Relaxed structures: P21/c As2Se3(010) on P63/mmc MoSe2(0001)

2 cells of As2Se3(010) on 11 of MoSe2(0001), with [100] along [5-4-10]; the film is strained by +3.5% and −3.4% in the plane and +0.5% along its normal. The learned potential PET-MAD placed the film on the substrate, for up to three pairs of terminations. DFT then relaxed up to 6 Å on each side of the interface, with the rest of the substrate held and the rest of the film rigid, and the same atoms of each slab alone.

The interface (40 As, 44 Mo and 148 Se atoms), relaxed in r2SCAN+rVV10:
232
Lattice="-1.655 8.5995 0 -11.5849 -2.8665 0 0 0 64" pbc="T T F"
Se -9.925 -1.911 7.386
Se -11.58 0.955 7.386
Se -8.27 0.955 7.386
Se -4.96 0.955 7.386
Se -1.65 0.955 7.386
Se -9.925 3.822 7.386
Se -6.615 3.822 7.386
Se -3.305 3.822 7.386
Se -8.27 6.688 7.386
Se -4.96 6.688 7.386
Se -1.65 6.688 7.386
Mo -11.582 -0.956 9.041
Mo -8.272 -0.956 9.041
Mo -4.962 -0.956 9.041
Mo -9.927 1.91 9.041
Mo -6.617 1.91 9.041
Mo -3.307 1.91 9.041
Mo -11.582 4.777 9.041
Mo -8.272 4.777 9.041
Mo -4.962 4.777 9.041
Mo -1.652 4.777 9.041
Mo -3.307 7.643 9.041
Se -9.928 -1.912 10.69
Se -11.582 0.954 10.69
Se -8.273 0.954 10.69
Se -4.963 0.954 10.69
Se -1.653 0.954 10.69
Se -9.928 3.821 10.69
Se -6.617 3.821 10.69
Se -3.308 3.821 10.69
Se -8.273 6.687 10.69
Se -4.963 6.687 10.69
Se -1.653 6.687 10.69
Se -11.585 -0.955 13.975
Se -8.275 -0.956 13.975
Se -4.965 -0.955 13.975
Se -9.93 1.911 13.975
Se -6.62 1.911 13.975
Se -3.31 1.911 13.975
Se -11.585 4.777 13.975
Se -8.275 4.778 13.975
Se -4.965 4.777 13.975
Se -1.655 4.777 13.975
Se -3.31 7.644 13.975
Mo -9.93 -1.911 15.634
Mo -11.585 0.956 15.634
Mo -8.275 0.956 15.634
Mo -4.965 0.956 15.634
Mo -1.655 0.956 15.634
Mo -9.93 3.822 15.634
Mo -6.62 3.822 15.634
Mo -3.31 3.822 15.634
Mo -8.275 6.689 15.634
Mo -4.965 6.689 15.634
Mo -1.655 6.689 15.634
Se -11.585 -0.955 17.293
Se -8.275 -0.956 17.293
Se -4.965 -0.955 17.293
Se -9.93 1.911 17.293
Se -6.62 1.911 17.293
Se -3.31 1.911 17.293
Se -11.585 4.777 17.293
Se -8.275 4.778 17.293
Se -4.965 4.777 17.293
Se -1.655 4.777 17.293
Se -3.31 7.644 17.293
Se -9.93 -1.911 20.537
Se -11.585 0.956 20.537
Se -8.275 0.956 20.537
Se -4.965 0.956 20.537
Se -1.655 0.956 20.537
Se -9.93 3.822 20.537
Se -6.62 3.822 20.537
Se -3.31 3.822 20.537
Se -8.275 6.689 20.537
Se -4.965 6.689 20.537
Se -1.655 6.689 20.537
Mo -11.585 -0.955 22.197
Mo -8.275 -0.956 22.197
Mo -4.965 -0.955 22.197
Mo -9.93 1.911 22.197
Mo -6.62 1.911 22.197
Mo -3.31 1.911 22.197
Mo -11.585 4.777 22.197
Mo -8.275 4.778 22.197
Mo -4.965 4.777 22.197
Mo -1.655 4.777 22.197
Mo -3.31 7.644 22.197
Se -9.93 -1.911 23.856
Se -11.585 0.956 23.856
Se -8.275 0.956 23.856
Se -4.965 0.956 23.856
Se -1.655 0.956 23.856
Se -9.93 3.822 23.856
Se -6.62 3.822 23.856
Se -3.31 3.822 23.856
Se -8.275 6.689 23.856
Se -4.965 6.689 23.856
Se -1.655 6.689 23.856
Se -11.564 -0.971 27.104
Se -8.252 -0.962 27.116
Se -4.948 -0.964 27.12
Se -9.904 1.906 27.107
Se -6.602 1.906 27.123
Se -3.299 1.894 27.112
Se -11.568 4.763 27.114
Se -8.258 4.773 27.121
Se -4.952 4.77 27.113
Se -1.642 4.769 27.104
Se -3.294 7.636 27.114
Mo -9.906 -1.924 28.766
Mo -11.562 0.947 28.752
Mo -8.262 0.947 28.775
Mo -4.95 0.944 28.78
Mo -1.639 0.95 28.769
Mo -9.915 3.808 28.773
Mo -6.603 3.821 28.779
Mo -3.295 3.805 28.762
Mo -8.258 6.685 28.779
Mo -4.945 6.679 28.773
Mo -1.642 6.677 28.771
Se -11.553 -0.956 30.403
Se -8.261 -0.962 30.438
Se -4.941 -0.97 30.436
Se -9.918 1.899 30.431
Se -6.61 1.909 30.429
Se -3.296 1.901 30.433
Se -1.633 4.748 30.406
Se -11.571 4.765 30.43
Se -8.269 4.773 30.428
Se -4.934 4.768 30.43
Se -3.293 7.643 30.43
Se -6.01 0.633 33.547
Se -1.117 1.811 33.477
Se -6.845 4.91 33.545
Se -1.909 6.194 33.473
As -11.322 0.851 34.087
As -12.143 5.218 34.145
As -8.04 1.76 34.234
As -8.874 6.036 34.242
Se -3.945 3.532 34.508
Se -4.787 7.809 34.531
Se -9.338 -0.054 35.212
Se -10.176 4.244 35.24
As -1.881 1.01 35.618
As -2.676 5.322 35.586
As -5.059 0.143 35.676
As -5.87 4.46 35.67
Se -12.248 1.311 36.231
Se -13.093 5.642 36.29
Se -7.269 2.59 36.375
Se -8.104 6.872 36.376
Se -3.518 3.114 38.378
Se -4.345 7.414 38.378
Se -9.922 1.509 38.663
Se -10.75 5.809 38.663
As -4.831 1.23 39.226
As -5.659 5.53 39.226
As -7.993 0.341 39.477
Se -0.495 1.453 39.46
As -8.82 4.641 39.477
Se -1.322 5.753 39.46
As -1.782 -0.362 40.47
Se -6.701 2.154 40.487
As -2.609 3.938 40.47
Se -7.529 6.454 40.487
As -10.216 -2.352 40.722
As -11.043 1.947 40.722
Se -3.711 0.8 41.286
Se -4.539 5.099 41.286
Se -8.896 -0.475 41.574
Se -9.723 3.825 41.574
Se -0.862 1.732 43.392
Se -1.689 6.031 43.392
Se -6.037 0.472 43.676
Se -6.864 4.772 43.676
As -11.136 0.752 44.237
As -11.963 5.051 44.237
As -7.971 1.634 44.493
Se -3.885 3.401 44.477
As -8.798 5.933 44.493
Se -4.712 7.7 44.477
Se -9.265 -0.181 45.496
As -1.765 0.913 45.486
Se -10.092 4.118 45.496
As -2.593 5.213 45.486
As -4.927 0.033 45.739
As -5.754 4.333 45.739
Se -12.246 1.185 46.303
Se -13.074 5.484 46.303
Se -7.066 2.451 46.59
Se -7.893 6.751 46.59
Se -3.518 3.114 48.41
Se -4.345 7.414 48.41
Se -9.922 1.509 48.695
Se -10.75 5.809 48.695
As -4.831 1.23 49.258
As -5.659 5.53 49.258
As -7.993 0.341 49.508
Se -0.495 1.453 49.491
As -8.82 4.641 49.508
Se -1.322 5.753 49.491
As -1.782 -0.362 50.501
Se -6.701 2.154 50.519
As -2.609 3.938 50.501
Se -7.529 6.454 50.519
As -10.216 -2.352 50.753
As -11.043 1.947 50.753
Se -3.711 0.8 51.318
Se -4.539 5.099 51.318
Se -8.896 -0.475 51.605
Se -9.723 3.825 51.605
Se -0.849 1.908 53.52
Se -1.676 6.207 53.52
Se -6.014 0.605 53.701
Se -6.841 4.905 53.701
As -11.121 0.92 54.373
As -11.948 5.219 54.373
As -7.955 1.784 54.527
As -8.782 6.084 54.527
Se -3.845 3.552 54.603
Se -4.673 7.852 54.603
Se -9.231 -0.031 55.553
As -1.743 1.073 55.602
Se -10.058 4.268 55.553
As -2.571 5.373 55.602
As -4.945 0.188 55.784
As -5.772 4.488 55.784
Se -12.208 1.345 56.449
Se -13.036 5.645 56.449
Se -7.056 2.594 56.601
Se -7.884 6.894 56.601

The strained slab of P21/c As2Se3(010) alone (40 As and 60 Se atoms), relaxed in r2SCAN+rVV10:
100
Lattice="-1.655 8.5995 0 -11.5849 -2.8665 0 0 0 38.4" pbc="T T F"
Se -0.945 1.76 7.601
Se -1.773 6.059 7.601
Se -6.048 0.516 7.756
Se -6.876 4.816 7.756
As -11.213 0.761 8.403
As -12.041 5.061 8.403
As -8.018 1.643 8.587
Se -3.91 3.429 8.632
As -8.846 5.943 8.587
Se -4.737 7.729 8.631
Se -9.29 -0.156 9.617
Se -10.117 4.144 9.617
As -1.82 0.929 9.684
As -2.648 5.229 9.683
As -4.973 0.064 9.825
As -5.801 4.363 9.825
Se -12.276 1.204 10.478
Se -13.104 5.504 10.478
Se -7.144 2.498 10.664
Se -7.971 6.798 10.663
Se -3.572 2.972 12.588
Se -4.4 7.272 12.588
Se -9.977 1.366 12.873
Se -10.804 5.666 12.873
As -4.886 1.087 13.436
As -5.713 5.387 13.436
As -8.047 0.198 13.687
Se -0.549 1.31 13.67
As -8.875 4.498 13.687
Se -1.377 5.61 13.67
Se -6.756 2.012 14.698
As -2.663 3.796 14.68
Se -7.583 6.311 14.698
As -3.491 8.095 14.68
As -10.27 -2.495 14.932
As -11.097 1.805 14.932
Se -3.765 0.657 15.496
Se -4.593 4.957 15.496
Se -8.95 -0.618 15.784
Se -9.778 3.682 15.784
Se -0.916 1.589 17.602
Se -1.743 5.889 17.602
Se -6.091 0.329 17.887
Se -6.918 4.629 17.887
As -11.191 0.609 18.447
As -12.018 4.909 18.447
As -8.025 1.491 18.703
Se -3.939 3.258 18.688
As -8.853 5.791 18.703
Se -4.766 7.558 18.688
Se -9.319 -0.324 19.706
As -1.82 0.77 19.696
Se -10.147 3.976 19.706
As -2.647 5.07 19.696
As -4.981 -0.109 19.95
As -5.809 4.19 19.95
Se -12.3 1.042 20.513
Se -13.128 5.342 20.513
Se -7.12 2.308 20.8
Se -7.948 6.608 20.8
Se -3.572 2.972 22.62
Se -4.4 7.272 22.62
Se -9.977 1.366 22.905
Se -10.804 5.666 22.905
As -4.886 1.087 23.468
As -5.713 5.387 23.468
As -8.047 0.198 23.719
Se -0.549 1.31 23.701
As -8.875 4.498 23.719
Se -1.377 5.61 23.701
Se -6.756 2.012 24.729
As -2.663 3.796 24.712
Se -7.583 6.311 24.729
As -3.491 8.095 24.712
As -10.27 -2.495 24.963
As -11.097 1.805 24.963
Se -3.765 0.657 25.528
Se -4.593 4.957 25.528
Se -8.95 -0.618 25.816
Se -9.778 3.682 25.816
Se -0.903 1.765 27.73
Se -1.731 6.065 27.73
Se -6.068 0.463 27.911
Se -6.896 4.763 27.911
As -11.175 0.777 28.583
As -12.003 5.077 28.583
As -8.009 1.641 28.737
As -8.837 5.941 28.737
Se -3.9 3.409 28.813
Se -4.727 7.709 28.813
Se -9.285 -0.174 29.763
As -1.797 0.931 29.812
Se -10.113 4.126 29.763
As -2.625 5.23 29.812
As -4.999 0.046 29.994
As -5.827 4.346 29.994
Se -12.263 1.203 30.659
Se -13.09 5.502 30.659
Se -7.111 2.452 30.811
Se -7.938 6.751 30.811
